Sr2Ag2TiSe5 (C2/m)

This crystal was built from Sr2Cu2HfSe5 (C2/m; itself a constructed crystal) by replacing Hf by Ti, then replacing Cu by Ag.

r2SCAN: meta-GGA DFT (VASP), gave the structure
PBEsol: plane-wave DFT (Quantum ESPRESSO), relaxed for itself
SevenNet-l3i5: machine-learned potential, relaxed for itself

Computing times, on virtual CPUs of a shared Intel Xeon server
Method | k-points | One run
r2SCAN (VASP) | 8×8×8 | not given
PBEsol (Quantum ESPRESSO) | 8×8×8 | 9 min on 16 CPUs
SevenNet-l3i5 | n/a | under 1 s on 1 CPU
One run is the wall time to compute the 10-atom cell from scratch, at fixed geometry with those k-points, plus any analysis of its bands, orbitals and charges, which differs between methods.

An atom moved by 1.4 Å as the cell relaxed, so its bonds may not be those that it was built with. A machine-learned potential finds that this structure, once disturbed, distorts and gains at least 8 meV per atom. The density of states is a broadened average over interpolated bands, and can be 20% or more from the value at the Fermi level itself.

data_Sr2Ag2TiSe5
_symmetry_space_group_name_H-M 'C2/m'
_symmetry_Int_Tables_number 12
_cell_length_a 13.222
_cell_length_b 3.998
_cell_length_c 10.636
_cell_angle_alpha 90
_cell_angle_beta 119.81
_cell_angle_gamma 90
loop_
_atom_site_label
_atom_site_fract_x
_atom_site_fract_y
_atom_site_fract_z
Ag1 0.3421 0 0.5803
Se1 0 0.5 0.5
Se2 0.1659 0 0.2626
Se3 0.3938 0 0.0513
Sr1 0.1509 0 0.7456
Ti1 0 0 0

Property | r2SCAN | PBEsol | SevenNet-l3i5
Formation energy (eV/atom) | −1.319 | −1.128 | −1.139
Volume per atom (Å³) | 24.39 | 23.36 | 24.96
Bulk modulus (GPa) | n/a | n/a | 52
Density of states at E_F (states/eV per atom) | 0.07 | 0.12 | n/a

It has no band gap in r2SCAN, and the states at the Fermi level are mainly Ti d and Se p.

At 0 K, SevenNet-l3i5 finds it unstable, with imaginary vibration at the zone centre (down to 96i cm⁻¹).